Relaxed surfaces of Hf2CN (I41/amd)

Miller indices refer to the conventional cell with roughly a = 4.6 Å, c = 9.2 Å. A slab's termination, or an adsorbate's site, needn't be the most stable one. Unless it was free, the lattice is the bulk crystal's, which may come from another functional.

A (001) slab (6 C, 12 Hf and 6 N atoms), relaxed in r2SCAN:
24
Lattice="4.5772 0 0 0 4.5772 0 0 0 26.5596" pbc="T T F"
C 2.289 2.289 7.491
N 0 0 7.573
Hf 2.289 0 7.637
Hf 0 2.289 7.64
C 2.289 0 9.811
N 0 2.289 9.788
Hf 2.289 2.289 9.849
Hf 0 0 9.876
Hf 2.289 0 12.097
N 2.289 2.289 12.142
C 0 0 12.151
Hf 0 2.289 12.153
Hf 0 0 14.406
N 2.289 0 14.417
C 0 2.289 14.409
Hf 2.289 2.289 14.463
Hf 2.289 0 16.711
Hf 0 2.289 16.684
C 2.289 2.289 16.749
N 0 0 16.772
Hf 0 0 18.919
Hf 2.289 2.289 18.923
N 0 2.289 18.987
C 2.289 0 19.069

A (100) slab (10 C, 20 Hf and 10 N atoms), relaxed in r2SCAN:
40
Lattice="4.5772 0 0 0 9.2013 0 0 0 24.1543" pbc="T T F"
C 2.289 2.315 7.482
N 0 4.62 7.537
N 2.289 6.881 7.537
C 0 9.187 7.482
Hf 2.289 0.012 7.607
Hf 0 2.288 7.607
Hf 2.289 4.581 7.61
Hf 0 6.92 7.61
N 2.289 0.003 9.742
N 0 2.297 9.742
C 2.289 4.6 9.749
C 0 6.902 9.749
Hf 2.289 2.317 9.831
Hf 0 9.184 9.831
Hf 0 4.623 9.852
Hf 2.289 6.879 9.852
Hf 2.289 0.034 12.077
Hf 0 2.267 12.077
C 2.289 2.304 12.077
N 0 4.61 12.077
Hf 2.289 4.565 12.077
Hf 0 6.937 12.077
N 2.289 6.892 12.077
C 0 9.197 12.077
Hf 2.289 2.317 14.323
Hf 0 4.623 14.303
Hf 2.289 6.879 14.303
Hf 0 9.184 14.323
N 2.289 0.003 14.412
N 0 2.297 14.412
C 2.289 4.6 14.406
C 0 6.902 14.406
Hf 2.289 0.012 16.547
Hf 0 2.288 16.547
Hf 2.289 4.581 16.544
Hf 0 6.92 16.544
N 0 4.62 16.617
N 2.289 6.881 16.617
C 2.289 2.315 16.672
C 0 9.187 16.672
